Relaxed surfaces of Co4Pt3 (Cmmm)

Miller indices refer to the conventional cell with roughly a = 3.8 Å, b = 25.6 Å, c = 3.8 Å. A slab's termination, or an adsorbate's site, needn't be the most stable one. Unless it was free, the lattice is the bulk crystal's, which may come from another functional.

A (010) slab (16 Co and 12 Pt atoms, net moment 35.1 μB), relaxed in RPBE:
28
Lattice="5.3859 0 0 -0.0002 5.3859 0 0 0 25.0575" pbc="T T F"
Pt 0.314 0.338 6.968
Pt 2.348 2.372 6.971
Pt 5.042 3.029 6.972
Pt 3.007 5.065 6.979
Co 4.028 1.35 8.837
Co 1.333 4.045 8.834
Co 1.359 1.322 9.048
Co 4.026 4.038 9.05
Co 2.678 0.004 10.732
Co 0.001 2.678 10.705
Pt 2.688 2.699 10.732
Pt 5.37 5.375 10.732
Co 1.319 1.362 12.52
Co 4.047 1.36 12.499
Co 1.318 4.017 12.508
Co 4.048 4.018 12.53
Pt 5.37 0.005 14.297
Co 0 2.699 14.324
Pt 2.689 2.681 14.296
Co 2.676 5.373 14.296
Co 4.023 1.338 15.979
Co 1.349 4.047 15.98
Co 1.343 1.329 16.194
Co 4.028 4.035 16.192
Pt 5.051 2.354 18.05
Pt 3.015 0.318 18.056
Pt 2.357 3.011 18.056
Pt 0.322 5.046 18.061

A (010) slab with H added as an adsorbate (32 Co, 1 H and 24 Pt atoms, net moment 69.9 μB), relaxed in RPBE with the first 32 atoms held:
57
Lattice="5.3857 5.3859 0 -5.3861 5.3859 0 0 0 25.0575" pbc="T T F"
Pt 0.314 0.338 5.718
Pt 2.348 2.372 5.721
Pt -0.344 3.029 5.722
Pt -2.379 5.065 5.729
Pt 3.007 5.065 5.729
Pt 0.314 5.724 5.718
Pt 2.348 7.758 5.721
Pt -0.344 8.415 5.722
Co 1.333 4.045 7.584
Co -1.358 6.736 7.587
Co 4.028 6.736 7.587
Co 1.333 9.431 7.584
Co -1.36 4.038 7.8
Co 4.026 4.038 7.8
Co -4.027 6.708 7.798
Co 1.359 6.708 7.798
Pt -2.698 2.699 9.482
Co 0.001 2.678 9.455
Pt 2.688 2.699 9.482
Co -2.709 5.39 9.482
Pt -0.016 5.375 9.482
Co 2.677 5.39 9.482
Pt 5.37 5.375 9.482
Co 0.001 8.064 9.455
Co -1.339 1.36 11.249
Co -1.339 6.746 11.249
Co 1.319 1.362 11.27
Co -1.338 4.018 11.28
Co 1.318 4.017 11.258
Co 1.319 6.747 11.27
Co -1.338 9.404 11.28
Co 1.318 9.403 11.258
Co -0.006 2.685 13.039
Pt 2.681 2.68 13.038
Co -2.705 5.382 13.002
Pt -0.014 5.385 13.03
Co 2.685 5.382 12.991
Pt 5.378 5.385 13.042
Co -0.008 8.08 13.04
Pt 2.68 8.081 13.037
Co -1.352 4.031 14.837
Co 4.013 4.04 14.836
Co 1.361 4.066 14.83
Co -1.354 6.729 14.841
Co 1.363 6.697 14.829
Co 4.012 6.726 14.841
Co -4.023 4.072 14.862
Co -4.022 6.691 14.862
Pt -0.001 2.702 16.617
Pt 2.689 2.702 16.648
Pt -0.001 5.383 16.634
Pt 2.7 5.381 16.646
Pt -0.002 8.063 16.616
Pt 2.688 8.06 16.649
Pt -2.665 5.381 16.733
Pt 5.364 5.382 16.723
H -4.032 5.379 17.822

A (010) slab with CO added as an adsorbate (1 C, 32 Co, 1 O and 24 Pt atoms, net moment 69.5 μB), relaxed in RPBE with the first 32 atoms held:
58
Lattice="5.3857 5.3859 0 -5.3861 5.3859 0 0 0 25.0575" pbc="T T F"
Pt 0.314 0.338 5.718
Pt 2.348 2.372 5.721
Pt -0.344 3.029 5.722
Pt -2.379 5.065 5.729
Pt 3.007 5.065 5.729
Pt 0.314 5.724 5.718
Pt 2.348 7.758 5.721
Pt -0.344 8.415 5.722
Co 1.333 4.045 7.584
Co -1.358 6.736 7.587
Co 4.028 6.736 7.587
Co 1.333 9.431 7.584
Co -1.36 4.038 7.8
Co 4.026 4.038 7.8
Co -4.027 6.708 7.798
Co 1.359 6.708 7.798
Pt -2.698 2.699 9.482
Co 0.001 2.678 9.455
Pt 2.688 2.699 9.482
Co -2.709 5.39 9.482
Pt -0.016 5.375 9.482
Co 2.677 5.39 9.482
Pt 5.37 5.375 9.482
Co 0.001 8.064 9.455
Co -1.339 1.36 11.249
Co -1.339 6.746 11.249
Co 1.319 1.362 11.27
Co -1.338 4.018 11.28
Co 1.318 4.017 11.258
Co 1.319 6.747 11.27
Co -1.338 9.404 11.28
Co 1.318 9.403 11.258
Co -2.705 5.382 13.004
Pt -0.014 5.385 13.024
Co 2.686 5.383 12.982
Pt 5.383 5.384 13.043
Pt -2.704 8.065 13.041
Pt 2.681 8.081 13.042
Co -0.008 2.684 13.056
Co -0.008 8.081 13.058
Co -1.371 4.063 14.838
Co 1.364 4.077 14.824
Co 4.004 4.066 14.835
Co -1.375 6.698 14.842
Co 1.366 6.685 14.823
Co 4.003 6.699 14.839
Co -4.027 4.07 14.864
Co -4.028 6.696 14.863
Pt -0.01 2.705 16.594
Pt 2.688 2.706 16.634
Pt -0.01 5.382 16.636
Pt -0.01 8.059 16.592
Pt 2.687 8.056 16.634
Pt 2.693 5.381 16.654
Pt -2.673 5.382 16.841
Pt 5.364 5.381 16.819
C -4.044 5.373 18.332
O -4.067 5.365 19.509

A (010) slab with CO added as an adsorbate (1 C, 32 Co, 1 O and 24 Pt atoms, net moment 69.4 μB), relaxed in RPBE with the first 32 atoms held:
58
Lattice="5.3857 5.3859 0 -5.3861 5.3859 0 0 0 25.0575" pbc="T T F"
Pt 0.314 0.338 5.718
Pt 2.348 2.372 5.721
Pt -0.344 3.029 5.722
Pt -2.379 5.065 5.729
Pt 3.007 5.065 5.729
Pt 0.314 5.724 5.718
Pt 2.348 7.758 5.721
Pt -0.344 8.415 5.722
Co 1.333 4.045 7.584
Co -1.358 6.736 7.587
Co 4.028 6.736 7.587
Co 1.333 9.431 7.584
Co -1.36 4.038 7.8
Co 4.026 4.038 7.8
Co -4.027 6.708 7.798
Co 1.359 6.708 7.798
Pt -2.698 2.699 9.482
Co 0.001 2.678 9.455
Pt 2.688 2.699 9.482
Co -2.709 5.39 9.482
Pt -0.016 5.375 9.482
Co 2.677 5.39 9.482
Pt 5.37 5.375 9.482
Co 0.001 8.064 9.455
Co -1.339 1.36 11.249
Co -1.339 6.746 11.249
Co 1.319 1.362 11.27
Co -1.338 4.018 11.28
Co 1.318 4.017 11.258
Co 1.319 6.747 11.27
Co -1.338 9.404 11.28
Co 1.318 9.403 11.258
Co -0.009 2.69 13.047
Co -2.703 5.382 13.005
Pt -0.018 5.385 13.037
Co 2.683 5.382 12.972
Pt 5.384 5.385 13.037
Pt -2.702 8.065 13.037
Co -0.009 8.075 13.047
Pt 2.683 8.081 13.037
Co 1.379 4.078 14.824
Co 3.988 4.078 14.821
Co 1.38 6.685 14.823
Co 3.987 6.686 14.826
Co -3.984 4.101 14.862
Co -1.417 4.097 14.86
Co -3.985 6.664 14.863
Co -1.421 6.664 14.864
Pt -0.01 2.689 16.566
Pt 2.683 2.708 16.641
Pt 0.011 5.382 16.641
Pt 5.357 5.382 16.641
Pt -0.011 8.076 16.564
Pt 2.682 8.054 16.64
Pt 2.684 5.381 16.654
Pt -2.702 5.381 16.956
C -2.694 5.379 18.827
O -2.69 5.378 19.985

A (010) slab (32 Co and 24 Pt atoms, net moment 70.2 μB), relaxed in RPBE with the first 32 atoms held:
56
Lattice="5.3857 5.3859 0 -5.3861 5.3859 0 0 0 25.0575" pbc="T T F"
Pt 0.314 0.338 5.718
Pt 2.348 2.372 5.721
Pt -0.344 3.029 5.722
Pt -2.379 5.065 5.729
Pt 3.007 5.065 5.729
Pt 0.314 5.724 5.718
Pt 2.348 7.758 5.721
Pt -0.344 8.415 5.722
Co 1.333 4.045 7.584
Co -1.358 6.736 7.587
Co 4.028 6.736 7.587
Co 1.333 9.431 7.584
Co -1.36 4.038 7.8
Co 4.026 4.038 7.8
Co -4.027 6.708 7.798
Co 1.359 6.708 7.798
Pt -2.698 2.699 9.482
Co 0.001 2.678 9.455
Pt 2.688 2.699 9.482
Co -2.709 5.39 9.482
Pt -0.016 5.375 9.482
Co 2.677 5.39 9.482
Pt 5.37 5.375 9.482
Co 0.001 8.064 9.455
Co -1.339 1.36 11.249
Co -1.339 6.746 11.249
Co 1.319 1.362 11.27
Co -1.338 4.018 11.28
Co 1.318 4.017 11.258
Co 1.319 6.747 11.27
Co -1.338 9.404 11.28
Co 1.318 9.403 11.258
Co -0.009 2.689 13.021
Pt 2.684 2.687 13.034
Co -2.703 5.382 12.989
Pt -0.011 5.385 13.034
Co 2.682 5.382 12.995
Pt 5.376 5.385 13.036
Co -0.009 8.075 13.021
Pt 2.683 8.074 13.034
Co -4.036 4.047 14.84
Co -1.368 4.049 14.84
Co 4.015 4.048 14.84
Co 1.349 4.051 14.844
Co -4.034 6.716 14.84
Co -1.369 6.716 14.844
Co 1.35 6.713 14.844
Co 4.013 6.716 14.844
Pt -0.011 2.691 16.622
Pt 5.378 5.383 16.648
Pt -0.011 8.076 16.623
Pt 2.681 2.689 16.652
Pt -2.701 5.38 16.655
Pt -0.008 5.383 16.654
Pt 2.684 5.38 16.659
Pt 2.681 8.073 16.652
